Relaxed structures from a DFT study of the reaction Ga(CH3)3(g) + H* → Ga(CH3)2* + CH4(g) (exchange with a surface group; the two bonds swap partners) at a surface Si atom on H-covered Si(110)

They can include metastable forms, forms that only their symmetry keeps from distorting, and reference structures, such as a clean host or a free molecule. Many lattices were held, and may come from another functional. Learned potentials proposed many of the starting structures, and made any amorphous part.

A slab (24 H and 60 Si atoms), relaxed in r2SCAN+rVV10 with the first 24 atoms held:
84
Lattice="11.5311 0 0 0 10.8716 0 0 0 27.5" pbc="T T F"
H 0 0.499 6
H 3.844 0.499 6
H 7.687 0.499 6
H 1.922 3.578 6
H 5.766 3.578 6
H 9.609 3.578 6
H 0 5.934 6
H 3.844 5.934 6
H 7.687 5.934 6
H 1.922 9.014 6
H 5.766 9.014 6
H 9.609 9.014 6
Si 0 1.359 7.217
Si 3.844 1.359 7.217
Si 7.687 1.359 7.217
Si 1.922 2.718 7.217
Si 5.766 2.718 7.217
Si 9.609 2.718 7.217
Si 0 6.795 7.217
Si 3.844 6.795 7.217
Si 7.687 6.795 7.217
Si 1.922 8.154 7.217
Si 5.766 8.154 7.217
Si 9.609 8.154 7.217
Si 1.921 4.078 9.128
Si 5.765 4.079 9.126
Si 9.609 4.077 9.128
Si -0.001 5.434 9.128
Si 3.842 5.435 9.127
Si 7.687 5.434 9.127
Si 1.921 9.514 9.128
Si 5.765 9.515 9.127
Si 9.609 9.513 9.128
Si -0.001 10.87 9.128
Si 3.843 10.87 9.127
Si 7.688 10.87 9.127
Si 0 1.358 11.045
Si 3.843 1.359 11.044
Si 7.686 1.36 11.044
Si 1.921 2.717 11.044
Si 5.765 2.718 11.043
Si 9.609 2.716 11.044
Si -0.001 6.794 11.045
Si 3.843 6.796 11.044
Si 7.686 6.795 11.043
Si 1.921 8.153 11.044
Si 5.765 8.153 11.043
Si 9.608 8.152 11.044
Si 3.843 -0.001 12.961
Si 7.688 0 12.962
Si 1.921 4.077 12.962
Si 5.765 4.077 12.96
Si 9.608 4.076 12.962
Si -0.001 5.435 12.963
Si 3.842 5.435 12.961
Si 7.687 5.435 12.961
Si 1.921 9.512 12.962
Si 5.765 9.513 12.96
Si 9.609 9.512 12.962
Si -0.001 10.87 12.963
Si 3.843 1.367 14.869
Si 7.687 1.368 14.869
Si 11.53 1.368 14.87
Si 1.921 2.708 14.87
Si 5.765 2.709 14.868
Si 9.609 2.709 14.871
Si -0.001 6.804 14.87
Si 3.843 6.804 14.869
Si 7.686 6.803 14.868
Si 1.921 8.144 14.87
Si 5.765 8.145 14.867
Si 9.608 8.144 14.87
H 3.844 0.496 16.083
H 7.686 0.496 16.083
H 11.53 0.496 16.084
H 1.921 3.58 16.084
H 5.764 3.581 16.082
H 9.609 3.581 16.084
H 0 5.932 16.084
H 3.844 5.932 16.084
H 7.685 5.931 16.082
H 1.921 9.016 16.084
H 5.766 9.017 16.081
H 9.608 9.016 16.084

A slab (3 C, 1 Ga, 33 H and 60 Si atoms), relaxed in r2SCAN+rVV10 with the first 24 atoms held:
97
Lattice="11.5311 0 0 0 10.8716 0 0 0 27.5" pbc="T T F"
H 0 0.499 6
H 3.844 0.499 6
H 7.687 0.499 6
H 1.922 3.578 6
H 5.766 3.578 6
H 9.609 3.578 6
H 0 5.934 6
H 3.844 5.934 6
H 7.687 5.934 6
H 1.922 9.014 6
H 5.766 9.014 6
H 9.609 9.014 6
Si 0 1.359 7.217
Si 3.844 1.359 7.217
Si 7.687 1.359 7.217
Si 1.922 2.718 7.217
Si 5.766 2.718 7.217
Si 9.609 2.718 7.217
Si 0 6.795 7.217
Si 3.844 6.795 7.217
Si 7.687 6.795 7.217
Si 1.922 8.154 7.217
Si 5.766 8.154 7.217
Si 9.609 8.154 7.217
Si 7.688 -0.001 9.128
Si 1.922 4.078 9.128
Si 5.767 4.078 9.13
Si 9.61 4.079 9.125
Si 0.001 5.435 9.128
Si 3.845 5.434 9.126
Si 7.688 5.435 9.128
Si 1.923 9.513 9.128
Si 5.767 9.514 9.127
Si 9.609 9.512 9.129
Si 0.001 10.869 9.128
Si 3.844 10.87 9.125
Si 0.001 1.358 11.044
Si 3.845 1.361 11.039
Si 7.689 1.36 11.046
Si 1.922 2.717 11.045
Si 9.611 2.717 11.038
Si 0.002 6.795 11.045
Si 3.848 6.794 11.042
Si 7.686 6.794 11.046
Si 1.925 8.151 11.044
Si 5.768 8.156 11.046
Si 9.609 8.152 11.047
Si 5.768 2.718 11.051
Si 3.845 0 12.952
Si 7.693 0.003 12.967
Si 1.924 4.077 12.963
Si 5.767 4.076 12.975
Si 9.614 4.078 12.951
Si 0.003 5.437 12.963
Si 3.845 5.436 12.961
Si 7.69 5.434 12.966
Si 1.924 9.512 12.96
Si 5.769 9.516 12.965
Si 9.611 9.51 12.966
Si 0.003 10.869 12.961
Si 0.006 1.367 14.867
Si 3.835 1.353 14.869
Si 7.711 1.368 14.882
Si 1.926 2.71 14.872
Si 5.769 2.679 14.874
Si 9.627 2.719 14.86
Si 0.001 6.803 14.874
Si 3.841 6.807 14.864
Si 7.685 6.805 14.873
Si 1.921 8.147 14.871
Si 5.763 8.147 14.872
Si 9.609 8.143 14.876
H -0.001 0.499 16.084
H 3.817 0.451 16.056
H 7.723 0.488 16.089
H 1.927 3.579 16.089
H 5.764 3.571 16.094
H 9.651 3.61 16.055
H 0.004 5.931 16.087
H 3.837 5.925 16.067
H 7.676 5.928 16.084
H 1.922 9.019 16.085
H 5.764 9.018 16.087
H 9.608 9.017 16.089
H 5.793 0.71 17.758
H 8.257 4.405 17.91
H 8.5 2.654 18.105
H 3.783 4.56 18.088
H 5.156 5.684 18.2
Ga 5.983 3.23 18.342
H 4.231 1.307 18.359
C 5.314 1.384 18.475
C 7.925 3.516 18.452
C 4.746 4.742 18.571
H 5.571 1.014 19.475
H 8.175 3.672 19.509
H 4.553 4.866 19.644

A slab (3 C, 1 Ga, 33 H and 60 Si atoms), relaxed in r2SCAN+rVV10 with the first 24 atoms held:
97
Lattice="11.5311 0 0 0 10.8716 0 0 0 27.5" pbc="T T F"
H 0 0.499 6
H 3.844 0.499 6
H 7.687 0.499 6
H 1.922 3.578 6
H 5.766 3.578 6
H 9.609 3.578 6
H 0 5.934 6
H 3.844 5.934 6
H 7.687 5.934 6
H 1.922 9.014 6
H 5.766 9.014 6
H 9.609 9.014 6
Si 0 1.359 7.217
Si 3.844 1.359 7.217
Si 7.687 1.359 7.217
Si 1.922 2.718 7.217
Si 5.766 2.718 7.217
Si 9.609 2.718 7.217
Si 0 6.795 7.217
Si 3.844 6.795 7.217
Si 7.687 6.795 7.217
Si 1.922 8.154 7.217
Si 5.766 8.154 7.217
Si 9.609 8.154 7.217
Si 3.844 0 9.125
Si 7.686 0.002 9.13
Si 1.922 4.078 9.126
Si 5.765 4.074 9.137
Si 9.609 4.075 9.128
Si 3.844 5.433 9.125
Si 7.687 5.431 9.123
Si 11.53 5.433 9.128
Si 1.922 9.513 9.128
Si 5.766 9.515 9.127
Si 9.609 9.515 9.127
Si 0 10.87 9.127
Si 0.003 1.361 11.041
Si 3.847 1.359 11.041
Si 1.924 2.717 11.041
Si 9.609 2.714 11.046
Si 3.844 6.794 11.04
Si 7.687 6.793 11.034
Si 11.528 6.793 11.045
Si 1.919 8.149 11.042
Si 5.766 8.15 11.041
Si 9.607 8.154 11.043
Si 7.682 1.36 11.051
Si 5.765 2.725 11.069
Si 7.689 5.436 12.948
Si 3.843 10.86 12.947
Si 0 0.002 12.957
Si 7.678 0.001 12.97
Si 1.922 4.075 12.96
Si 5.766 4.08 13.003
Si 9.608 4.076 12.963
Si -0.001 5.434 12.964
Si 3.844 5.434 12.955
Si 1.919 9.511 12.957
Si 5.765 9.501 12.964
Si 9.608 9.524 12.955
Si 3.863 1.358 14.842
Si 7.71 6.808 14.845
Si 7.654 1.38 14.874
Si 11.525 1.367 14.868
Si 1.93 2.689 14.854
Si 9.595 2.701 14.868
Si 0 6.808 14.869
Si 3.836 6.8 14.86
Si 1.921 8.149 14.869
Si 5.77 8.127 14.876
Si 9.618 8.16 14.859
Si 5.747 2.758 14.953
H 3.836 0.474 16.047
H 7.763 5.912 16.036
H 7.676 0.509 16.092
H 11.53 0.493 16.082
H 1.94 3.562 16.07
H 9.59 3.573 16.085
H 3.81 5.913 16.064
H 11.524 5.942 16.089
H 1.926 9.017 16.086
H 5.771 8.999 16.092
H 9.609 9.025 16.078
Ga 5.608 3.531 17.242
H 5.844 6.109 17.504
H 2.701 4.563 18.006
H 5.329 1.094 18.093
C 6.083 5.228 18.101
H 7.162 5.235 18.291
H 3.886 2.058 18.394
C 4.982 2.077 18.417
H 3.057 6.108 18.815
C 2.494 5.177 18.883
H 1.427 5.396 18.915
H 5.566 5.287 19.062
H 5.294 2.254 19.449
H 2.785 4.636 19.783

A slab (3 C, 1 Ga, 33 H and 60 Si atoms), relaxed in r2SCAN+rVV10 with the first 24 atoms held:
97
Lattice="11.5311 0 0 0 10.8716 0 0 0 27.5" pbc="T T F"
H 0 0.499 6
H 3.844 0.499 6
H 7.687 0.499 6
H 1.922 3.578 6
H 5.766 3.578 6
H 9.609 3.578 6
H 0 5.934 6
H 3.844 5.934 6
H 7.687 5.934 6
H 1.922 9.014 6
H 5.766 9.014 6
H 9.609 9.014 6
Si 0 1.359 7.217
Si 3.844 1.359 7.217
Si 7.687 1.359 7.217
Si 1.922 2.718 7.217
Si 5.766 2.718 7.217
Si 9.609 2.718 7.217
Si 0 6.795 7.217
Si 3.844 6.795 7.217
Si 7.687 6.795 7.217
Si 1.922 8.154 7.217
Si 5.766 8.154 7.217
Si 9.609 8.154 7.217
Si 1.921 4.078 9.125
Si 5.764 4.079 9.128
Si 9.609 4.078 9.129
Si -0.001 5.436 9.129
Si 3.842 5.436 9.128
Si 7.686 5.434 9.125
Si 1.921 9.512 9.129
Si 5.764 9.514 9.128
Si 9.608 9.513 9.127
Si -0.001 10.869 9.127
Si 3.842 10.87 9.129
Si 7.686 10.87 9.125
Si 0 1.356 11.044
Si 3.842 1.357 11.048
Si 7.685 1.359 11.04
Si 1.921 2.715 11.038
Si 5.763 2.716 11.045
Si 9.609 2.715 11.044
Si 3.843 6.796 11.045
Si 7.683 6.797 11.039
Si 11.529 6.796 11.046
Si 1.921 8.154 11.049
Si 5.762 8.157 11.048
Si 9.606 8.154 11.044
Si 3.841 0.005 12.974
Si 7.682 0.002 12.957
Si 1.917 4.075 12.95
Si 5.763 4.079 12.963
Si 9.606 4.075 12.962
Si 3.839 5.434 12.962
Si 7.687 5.435 12.952
Si 11.527 5.435 12.963
Si 1.92 9.513 12.97
Si 5.761 9.512 12.972
Si 9.605 9.514 12.962
Si 11.527 10.87 12.964
Si 3.828 1.377 14.888
Si 7.69 1.359 14.873
Si 11.524 1.368 14.87
Si 1.904 2.72 14.862
Si 5.764 2.697 14.868
Si 9.603 2.711 14.875
Si 3.841 6.797 14.874
Si 7.692 6.798 14.859
Si 11.528 6.802 14.872
Si 1.92 8.141 14.876
Si 5.767 8.135 14.878
Si 9.607 8.145 14.869
H 0 0.5 16.086
H 3.833 0.5 16.097
H 7.695 0.458 16.061
H 1.874 3.616 16.052
H 5.771 3.612 16.072
H 9.601 3.582 16.089
H 3.837 5.915 16.081
H 7.709 5.904 16.052
H 11.524 5.931 16.086
H 1.921 9.011 16.091
H 5.77 9.004 16.094
H 9.603 9.013 16.085
H 5.814 6.083 17.869
H 3.26 2.408 17.951
H 3.077 4.176 17.992
H 6.299 1.068 18.114
H 7.728 2.127 18.136
Ga 5.568 3.547 18.333
C 3.615 3.328 18.421
H 7.385 5.406 18.353
C 6.308 5.361 18.525
C 6.728 1.973 18.551
H 3.343 3.272 19.482
H 6.849 1.79 19.625
H 6.12 5.686 19.556

A slab (2 C, 1 Ga, 29 H and 60 Si atoms), relaxed in r2SCAN+rVV10 with the first 24 atoms held:
92
Lattice="11.5311 0 0 0 10.8716 0 0 0 27.5" pbc="T T F"
H 0 0.499 6
H 3.844 0.499 6
H 7.687 0.499 6
H 1.922 3.578 6
H 5.766 3.578 6
H 9.609 3.578 6
H 0 5.934 6
H 3.844 5.934 6
H 7.687 5.934 6
H 1.922 9.014 6
H 5.766 9.014 6
H 9.609 9.014 6
Si 0 1.359 7.217
Si 3.844 1.359 7.217
Si 7.687 1.359 7.217
Si 1.922 2.718 7.217
Si 5.766 2.718 7.217
Si 9.609 2.718 7.217
Si 0 6.795 7.217
Si 3.844 6.795 7.217
Si 7.687 6.795 7.217
Si 1.922 8.154 7.217
Si 5.766 8.154 7.217
Si 9.609 8.154 7.217
Si 3.844 0 9.125
Si 7.687 0.001 9.129
Si 1.923 4.077 9.128
Si 5.766 4.075 9.134
Si 9.609 4.076 9.128
Si -0.001 5.432 9.127
Si 3.844 5.433 9.125
Si 7.688 5.432 9.124
Si 1.922 9.514 9.127
Si 5.766 9.515 9.127
Si 9.609 9.515 9.127
Si 0 10.87 9.127
Si 0.001 1.362 11.042
Si 3.849 1.359 11.042
Si 7.683 1.359 11.049
Si 1.925 2.716 11.045
Si 9.608 2.715 11.046
Si 3.844 6.795 11.039
Si 7.688 6.794 11.036
Si 11.53 6.791 11.044
Si 1.919 8.149 11.041
Si 5.767 8.15 11.042
Si 9.609 8.153 11.043
Si 5.766 2.724 11.064
Si 3.845 10.858 12.948
Si 0.001 0.005 12.959
Si 1.924 4.075 12.964
Si 5.768 4.083 12.994
Si 9.61 4.076 12.963
Si 0.002 5.433 12.964
Si 3.844 5.436 12.955
Si 7.691 5.437 12.952
Si 1.918 9.513 12.954
Si 5.767 9.499 12.966
Si 9.611 9.521 12.956
Si 7.683 10.869 12.966
Si 3.867 1.359 14.842
Si -0.001 1.37 14.87
Si 7.662 1.376 14.869
Si 1.936 2.692 14.863
Si 9.599 2.703 14.87
Si 5.756 2.756 14.936
Si 0.002 6.808 14.868
Si 3.832 6.803 14.859
Si 7.71 6.804 14.853
Si 5.77 8.125 14.879
Si 1.92 8.153 14.865
Si 9.618 8.157 14.862
H -0.001 0.494 16.082
H 3.848 0.482 16.053
H 7.678 0.506 16.087
H 1.957 3.56 16.084
H 9.601 3.578 16.084
H -0.001 5.942 16.087
H 3.791 5.917 16.063
H 7.761 5.914 16.051
H 1.924 9.022 16.082
H 5.771 8.998 16.094
H 9.611 9.021 16.082
Ga 5.623 3.526 17.217
H 5.849 6.123 17.409
H 5.561 1.055 18.028
C 5.862 5.268 18.082
C 5.204 2.014 18.411
H 4.113 1.944 18.505
H 6.823 5.254 18.608
H 5.077 5.387 18.835
H 5.614 2.185 19.409
